Relaxed structures from a DFT study of the etch step (*C)3SiH + CH3(g) → (*C)3Si• + CH4(g) (CH3• taking H) on 4H-SiC(0001), with one H on each top Si atom

They can include metastable forms, forms that only their symmetry keeps from distorting, and reference structures, such as a clean host or a free molecule. Many lattices were held, and may come from another functional. Learned potentials proposed many of the starting structures, and made any amorphous part.

A slab (49 C, 27 H and 48 Si atoms, net moment 1 μB), relaxed in r2SCAN+rVV10 with the first 36 atoms held:
124
Lattice="10.6518 0 0 -5.3259 9.2248 0 0 0 27.5" pbc="T T F"
H 0 0 6
H 5.326 0 6
H 2.663 1.537 6
H 7.989 1.537 6
H 0 3.075 6
H 5.326 3.075 6
H -2.663 4.612 6
H 2.663 4.612 6
H 0 6.15 6
H 5.326 6.15 6
H -2.663 7.687 6
H 2.663 7.687 6
C 0 0 7.098
C 5.326 0 7.098
C 2.663 1.537 7.098
C 7.989 1.537 7.098
C 0 3.075 7.098
C 5.326 3.075 7.098
C -2.663 4.612 7.098
C 2.663 4.612 7.098
C 0 6.15 7.098
C 5.326 6.15 7.098
C -2.663 7.687 7.098
C 2.663 7.687 7.098
Si 3.551 0 7.729
Si 8.877 0 7.729
Si 0.888 1.537 7.729
Si 6.214 1.537 7.729
Si -1.775 3.075 7.729
Si 3.551 3.075 7.729
Si 0.888 4.612 7.729
Si 6.213 4.612 7.729
Si -1.775 6.15 7.729
Si 3.551 6.15 7.729
Si -4.438 7.687 7.729
Si 0.888 7.687 7.729
C 3.551 0 9.615
C 8.877 0 9.615
C 0.888 1.537 9.615
C 6.214 1.537 9.615
C -1.775 3.075 9.615
C 3.551 3.075 9.615
C 0.888 4.612 9.615
C 6.214 4.612 9.615
C -1.775 6.15 9.615
C 3.551 6.15 9.615
C -4.438 7.687 9.615
C 0.888 7.687 9.615
Si 0 0 10.244
Si 5.326 0 10.244
Si 2.663 1.537 10.244
Si 7.989 1.537 10.243
Si 0 3.075 10.243
Si 5.326 3.075 10.243
Si -2.663 4.612 10.244
Si 2.663 4.612 10.244
Si 0 6.15 10.243
Si 5.326 6.15 10.243
Si -2.663 7.687 10.243
Si 2.663 7.687 10.244
C 0 0 12.126
C 5.326 0 12.126
C 2.663 1.538 12.126
C 7.989 1.537 12.126
C 0 3.075 12.126
C 5.326 3.075 12.126
C -2.663 4.612 12.125
C 2.663 4.612 12.126
C 5.326 6.15 12.125
C 0 6.15 12.126
C -2.663 7.688 12.126
C 2.663 7.687 12.126
Si 1.776 0 12.76
Si 7.102 0 12.76
Si -0.887 1.538 12.76
Si 4.439 1.538 12.76
Si 1.775 3.075 12.761
Si 7.101 3.075 12.76
Si -0.887 4.612 12.76
Si 4.439 4.612 12.76
Si 1.775 6.15 12.76
Si -3.55 6.15 12.759
Si -0.887 7.687 12.76
Si 4.439 7.687 12.76
C -3.551 6.15 14.65
C 1.775 0 14.652
C 7.101 0 14.652
C -0.887 1.538 14.652
C 4.439 1.538 14.652
C 1.775 3.075 14.653
C 7.101 3.075 14.65
C -0.888 4.613 14.651
C 4.438 4.612 14.652
C 1.775 6.15 14.653
C -0.887 7.687 14.652
C 4.438 7.688 14.652
Si 0 0 15.269
Si 5.326 0 15.27
Si 2.663 1.538 15.269
Si 7.989 1.539 15.268
Si -0.001 3.076 15.269
Si 5.327 3.075 15.269
Si -2.663 4.613 15.269
Si 2.663 4.612 15.269
Si 0 6.149 15.268
Si 5.327 6.15 15.268
Si -2.663 7.686 15.268
Si 2.663 7.688 15.269
H 0 0 16.76
H 5.327 0 16.76
H 2.663 1.538 16.759
H 7.989 1.539 16.758
H -0.003 3.077 16.759
H 5.329 3.076 16.759
H 2.664 4.613 16.76
H 7.986 4.614 16.759
H -0.002 6.148 16.759
H 5.326 6.151 16.758
H -2.664 7.684 16.759
H 2.663 7.688 16.759
H 7.903 3.116 19.333
H -1.641 4.623 19.347
C 8.026 4.185 19.426
H 7.168 4.814 19.612

A slab (49 C, 27 H and 48 Si atoms, net moment 1 μB), relaxed in r2SCAN+rVV10 with the first 36 atoms held:
124
Lattice="10.6518 0 0 -5.3259 9.2248 0 0 0 27.5" pbc="T T F"
H 0 0 6
H 5.326 0 6
H 2.663 1.537 6
H 7.989 1.537 6
H 0 3.075 6
H 5.326 3.075 6
H -2.663 4.612 6
H 2.663 4.612 6
H 0 6.15 6
H 5.326 6.15 6
H -2.663 7.687 6
H 2.663 7.687 6
C 0 0 7.098
C 5.326 0 7.098
C 2.663 1.537 7.098
C 7.989 1.537 7.098
C 0 3.075 7.098
C 5.326 3.075 7.098
C -2.663 4.612 7.098
C 2.663 4.612 7.098
C 0 6.15 7.098
C 5.326 6.15 7.098
C -2.663 7.687 7.098
C 2.663 7.687 7.098
Si 3.551 0 7.729
Si 8.877 0 7.729
Si 0.888 1.537 7.729
Si 6.214 1.537 7.729
Si -1.775 3.075 7.729
Si 3.551 3.075 7.729
Si 0.888 4.612 7.729
Si 6.213 4.612 7.729
Si -1.775 6.15 7.729
Si 3.551 6.15 7.729
Si -4.438 7.687 7.729
Si 0.888 7.687 7.729
C 3.551 0 9.615
C 8.877 0 9.615
C 0.888 1.537 9.615
C 6.214 1.537 9.615
C -1.775 3.075 9.615
C 3.55 3.075 9.615
C 0.888 4.612 9.615
C 6.213 4.612 9.615
C -1.775 6.15 9.615
C 3.551 6.15 9.615
C -4.438 7.687 9.615
C 0.888 7.687 9.615
Si 0 0 10.244
Si 5.326 0 10.244
Si 2.663 1.537 10.244
Si 7.989 1.537 10.243
Si 0 3.075 10.243
Si 5.326 3.075 10.243
Si -2.663 4.612 10.243
Si 2.663 4.612 10.244
Si 5.326 6.15 10.243
Si 0 6.15 10.243
Si -2.663 7.687 10.243
Si 2.663 7.687 10.244
C 0 0 12.126
C 5.326 0 12.126
C 2.663 1.538 12.126
C 7.989 1.537 12.125
C 0 3.075 12.125
C 5.326 3.075 12.125
C -2.663 4.612 12.125
C 2.663 4.612 12.126
C 5.326 6.15 12.125
C 0 6.15 12.125
C -2.663 7.688 12.125
C 2.663 7.687 12.126
Si 1.776 0 12.761
Si 7.101 0 12.761
Si -0.888 1.538 12.76
Si 4.438 1.538 12.761
Si 1.775 3.075 12.761
Si 7.101 3.075 12.759
Si -0.887 4.613 12.759
Si 4.438 4.612 12.76
Si -3.551 6.15 12.759
Si 1.775 6.15 12.761
Si -0.888 7.687 12.76
Si 4.438 7.687 12.76
C 7.101 3.075 14.649
C -0.887 4.613 14.649
C -3.551 6.15 14.65
C 1.775 0 14.653
C 7.101 0 14.653
C -0.888 1.538 14.653
C 4.438 1.538 14.653
C 1.775 3.075 14.653
C 4.438 4.612 14.652
C 1.775 6.15 14.653
C -0.888 7.687 14.653
C 4.438 7.687 14.652
Si 0 0 15.27
Si 5.326 0 15.27
Si 2.663 1.537 15.27
Si 7.988 1.539 15.269
Si -0.001 3.076 15.269
Si 5.327 3.075 15.269
Si -2.663 4.612 15.268
Si 2.663 4.612 15.27
Si -0.001 6.149 15.269
Si 5.327 6.15 15.268
Si -2.663 7.686 15.269
Si 2.663 7.687 15.269
H 0 -0.001 16.76
H 5.326 0 16.76
H 2.663 1.537 16.76
H 7.987 1.544 16.76
H -0.005 3.081 16.76
H 5.329 3.076 16.759
H -2.664 4.613 16.759
H 2.662 4.612 16.76
H -0.002 6.147 16.759
H 5.327 6.15 16.759
H -2.664 7.684 16.76
H 2.664 7.687 16.76
H 6.915 5.623 19.211
C 7.752 4.951 19.335
H 7.583 3.888 19.434
H -1.893 5.342 19.366

A slab (49 C, 27 H and 48 Si atoms, net moment 1 μB), relaxed in r2SCAN+rVV10 with the first 36 atoms held:
124
Lattice="10.6518 0 0 -5.3259 9.2248 0 0 0 27.5" pbc="T T F"
H 0 0 6
H 5.326 0 6
H 2.663 1.537 6
H 7.989 1.537 6
H 0 3.075 6
H 5.326 3.075 6
H -2.663 4.612 6
H 2.663 4.612 6
H 0 6.15 6
H 5.326 6.15 6
H -2.663 7.687 6
H 2.663 7.687 6
C 0 0 7.098
C 5.326 0 7.098
C 2.663 1.537 7.098
C 7.989 1.537 7.098
C 0 3.075 7.098
C 5.326 3.075 7.098
C -2.663 4.612 7.098
C 2.663 4.612 7.098
C 0 6.15 7.098
C 5.326 6.15 7.098
C -2.663 7.687 7.098
C 2.663 7.687 7.098
Si 3.551 0 7.729
Si 8.877 0 7.729
Si 0.888 1.537 7.729
Si 6.214 1.537 7.729
Si -1.775 3.075 7.729
Si 3.551 3.075 7.729
Si 0.888 4.612 7.729
Si 6.213 4.612 7.729
Si -1.775 6.15 7.729
Si 3.551 6.15 7.729
Si -4.438 7.687 7.729
Si 0.888 7.687 7.729
C 3.551 0 9.615
C 8.877 0 9.615
C 0.888 1.537 9.615
C 6.214 1.538 9.615
C -1.775 3.075 9.615
C 3.55 3.075 9.615
C 0.887 4.612 9.615
C 6.214 4.612 9.615
C -1.775 6.15 9.615
C 3.55 6.15 9.615
C -4.438 7.687 9.615
C 0.888 7.688 9.615
Si 0 0 10.245
Si 5.326 0 10.245
Si 2.663 1.537 10.244
Si 7.99 1.537 10.243
Si 0 3.074 10.243
Si 5.325 3.075 10.243
Si -2.663 4.612 10.243
Si 2.663 4.612 10.245
Si 5.325 6.149 10.243
Si 0 6.15 10.243
Si -2.662 7.687 10.243
Si 2.663 7.687 10.244
C 0.001 -0.001 12.127
C 5.326 0.001 12.127
C 2.663 1.537 12.126
C 7.991 1.537 12.125
C 0 3.073 12.125
C 5.325 3.076 12.125
C -2.663 4.612 12.126
C 2.662 4.612 12.127
C 5.325 6.149 12.125
C 0 6.151 12.125
C -2.661 7.688 12.125
C 2.663 7.687 12.126
Si 1.776 0 12.762
Si 7.102 0 12.762
Si -0.887 1.537 12.761
Si 4.438 1.538 12.762
Si 1.775 3.075 12.762
Si 7.101 3.073 12.756
Si -0.886 4.612 12.756
Si 4.438 4.612 12.761
Si 1.775 6.15 12.762
Si -3.551 6.151 12.756
Si -0.887 7.688 12.761
Si 4.438 7.687 12.762
C 1.776 0 14.653
C 7.102 -0.001 14.653
C -0.887 1.537 14.654
C 4.438 1.537 14.653
C 1.776 3.074 14.653
C 7.097 3.068 14.651
C -0.879 4.612 14.651
C 4.439 4.612 14.653
C -3.555 6.157 14.651
C 1.776 6.15 14.653
C -0.888 7.687 14.654
C 4.438 7.687 14.653
Si -2.663 4.613 15.246
Si 0.001 -0.001 15.271
Si 5.326 0 15.271
Si 2.663 1.537 15.271
Si 7.99 1.535 15.273
Si 0.001 3.073 15.273
Si 5.324 3.074 15.273
Si 2.663 4.612 15.271
Si 0.002 6.151 15.273
Si 5.324 6.15 15.273
Si -2.662 7.689 15.273
Si 2.663 7.687 15.271
H 5.326 0 16.761
H 2.663 1.537 16.761
H 7.989 1.536 16.763
H 0.001 3.075 16.763
H 5.326 3.074 16.763
H 2.665 4.612 16.76
H 0.001 6.15 16.763
H 5.325 6.15 16.762
H -2.663 7.688 16.763
H 2.663 7.687 16.761
H -5.325 9.224 16.761
H -2.537 4.412 18.246
C 8.121 4.374 19.337
H 8.01 3.341 19.664
H -1.587 4.775 19.707
H 7.295 4.97 19.724

A slab (49 C, 27 H and 48 Si atoms, net moment 1 μB), relaxed in r2SCAN+rVV10 with the first 36 atoms held:
124
Lattice="10.6518 0 0 -5.3259 9.2248 0 0 0 27.5" pbc="T T F"
H 0 0 6
H 5.326 0 6
H 2.663 1.537 6
H 7.989 1.537 6
H 0 3.075 6
H 5.326 3.075 6
H -2.663 4.612 6
H 2.663 4.612 6
H 0 6.15 6
H 5.326 6.15 6
H -2.663 7.687 6
H 2.663 7.687 6
C 0 0 7.098
C 5.326 0 7.098
C 2.663 1.537 7.098
C 7.989 1.537 7.098
C 0 3.075 7.098
C 5.326 3.075 7.098
C -2.663 4.612 7.098
C 2.663 4.612 7.098
C 0 6.15 7.098
C 5.326 6.15 7.098
C -2.663 7.687 7.098
C 2.663 7.687 7.098
Si 3.551 0 7.729
Si 8.877 0 7.729
Si 0.888 1.537 7.729
Si 6.214 1.537 7.729
Si -1.775 3.075 7.729
Si 3.551 3.075 7.729
Si 0.888 4.612 7.729
Si 6.213 4.612 7.729
Si -1.775 6.15 7.729
Si 3.551 6.15 7.729
Si -4.438 7.687 7.729
Si 0.888 7.687 7.729
C 3.551 0 9.615
C 8.877 0 9.615
C 0.888 1.537 9.615
C 6.213 1.538 9.615
C -1.775 3.075 9.615
C 3.55 3.075 9.615
C 0.887 4.613 9.615
C 6.213 4.612 9.615
C -1.775 6.15 9.615
C 3.55 6.15 9.615
C -4.438 7.687 9.615
C 0.888 7.687 9.615
Si 0 0 10.244
Si 5.326 0 10.244
Si 2.663 1.538 10.244
Si 7.989 1.537 10.244
Si 0 3.075 10.243
Si 5.326 3.075 10.244
Si -2.663 4.612 10.244
Si 2.663 4.612 10.244
Si 5.326 6.15 10.243
Si 0 6.15 10.244
Si -2.663 7.687 10.244
Si 2.663 7.687 10.244
C 0 0 12.126
C 5.326 0 12.126
C 2.663 1.537 12.126
C 7.989 1.537 12.126
C 0 3.075 12.125
C 5.326 3.075 12.126
C -2.663 4.612 12.126
C 2.663 4.612 12.126
C 5.326 6.15 12.126
C 0 6.15 12.126
C -2.662 7.688 12.126
C 2.663 7.687 12.126
Si 1.776 0 12.761
Si 7.101 -0.001 12.759
Si -0.887 1.537 12.759
Si 4.438 1.537 12.76
Si 1.775 3.075 12.761
Si 7.101 3.075 12.76
Si -0.887 4.612 12.759
Si 4.438 4.612 12.76
Si 1.775 6.15 12.761
Si -3.551 6.15 12.759
Si -0.887 7.687 12.761
Si 4.438 7.687 12.761
C 1.775 0 14.653
C 7.101 -0.001 14.65
C -0.887 1.537 14.65
C 4.438 1.537 14.651
C 1.776 3.075 14.653
C 7.101 3.075 14.652
C -0.887 4.612 14.65
C 4.438 4.613 14.651
C 1.775 6.15 14.653
C -3.551 6.151 14.65
C -0.888 7.687 14.653
C 4.438 7.688 14.653
Si 0 0 15.269
Si 5.326 0 15.269
Si 2.664 1.537 15.269
Si 7.989 1.537 15.266
Si -0.001 3.075 15.268
Si 5.326 3.075 15.269
Si -2.663 4.614 15.269
Si 2.663 4.612 15.27
Si 0 6.149 15.269
Si 5.326 6.15 15.269
Si -2.663 7.687 15.269
Si 2.663 7.688 15.27
H 0 0.002 16.76
H 5.328 0.002 16.759
H 2.665 1.537 16.76
H 7.991 1.53 16.755
H -0.001 3.075 16.759
H 5.324 3.076 16.758
H -2.662 4.619 16.757
H 2.663 4.613 16.76
H -0.004 6.146 16.76
H 5.327 6.15 16.759
H -2.664 7.686 16.76
H 2.661 7.689 16.76
H 8.488 3.033 18.943
H 6.746 2.354 19.037
C 7.436 3.179 19.142
H 7.079 4.14 19.484
